Relaxed structures: P42/mnm SnO2(100) on P4mm BaTiO3(110)

3 cells of SnO2(100) on 2 of BaTiO3(110), with [01-1] along [1-10]; the film is strained by +2.5% and −3.0% in the plane and +0.7% along its normal. The learned potential PET-MAD placed the film on the substrate, for up to three pairs of terminations. DFT then relaxed up to 6 Å on each side of the interface, with the rest of the substrate held and the rest of the film rigid, and the same atoms of each slab alone.

The strained slab of P42/mnm SnO2(100) alone (48 O and 24 Sn atoms), relaxed in r2SCAN+rVV10:
72
Lattice="0 5.6231 0 -8.0758 0 0 0 0 32" pbc="T T F"
O -0.203 0.167 6.6
O -5.586 2.041 6.6
O -2.894 3.915 6.6
Sn -7.285 1.604 7.606
Sn -4.593 3.478 7.607
Sn -1.901 5.352 7.606
O -1.196 1.555 8.465
O -6.58 3.429 8.465
O -3.888 5.304 8.464
O -6.537 0.564 9.156
O -3.845 2.438 9.157
O -1.153 4.313 9.156
Sn -4.639 0.721 10.03
Sn -1.947 2.595 10.03
Sn -7.331 4.47 10.03
O -2.764 0.91 10.928
O -0.071 2.784 10.928
O -5.455 4.659 10.928
O -5.457 1.849 11.511
O -2.765 3.724 11.511
O -0.073 5.599 11.511
Sn -7.329 1.654 12.412
Sn -4.637 3.529 12.412
Sn -1.945 5.403 12.412
O -1.117 1.451 13.333
O -6.501 3.326 13.333
O -3.809 5.2 13.333
O -6.503 0.515 13.886
O -3.811 2.389 13.886
O -1.119 4.264 13.886
Sn -4.637 0.716 14.805
Sn -1.946 2.591 14.805
Sn -7.329 4.465 14.805
O -2.773 0.918 15.725
O -0.081 2.793 15.725
O -5.465 4.667 15.725
O -5.464 1.855 16.278
O -2.772 3.729 16.278
O -0.08 5.604 16.278
Sn -7.329 1.654 17.197
Sn -4.637 3.529 17.197
Sn -1.945 5.403 17.197
O -1.117 1.451 18.117
O -6.501 3.326 18.117
O -3.809 5.2 18.117
O -6.503 0.515 18.671
O -3.811 2.389 18.671
O -1.119 4.264 18.671
Sn -4.637 0.716 19.59
Sn -1.946 2.591 19.59
Sn -7.329 4.465 19.59
O -2.766 0.913 20.49
O -0.074 2.787 20.49
O -5.458 4.661 20.49
O -5.454 1.848 21.078
O -2.763 3.722 21.078
O -0.071 5.596 21.078
Sn -7.332 1.66 21.975
Sn -4.64 3.534 21.975
Sn -1.948 5.409 21.975
O -1.152 1.501 22.847
O -6.536 3.375 22.847
O -3.844 5.25 22.847
O -6.584 0.618 23.543
O -3.892 2.492 23.543
O -1.2 4.366 23.543
Sn -4.601 0.667 24.401
Sn -1.909 2.542 24.401
Sn -7.293 4.416 24.401
O -2.908 1.112 25.412
O -0.216 2.986 25.412
O -5.6 4.861 25.412
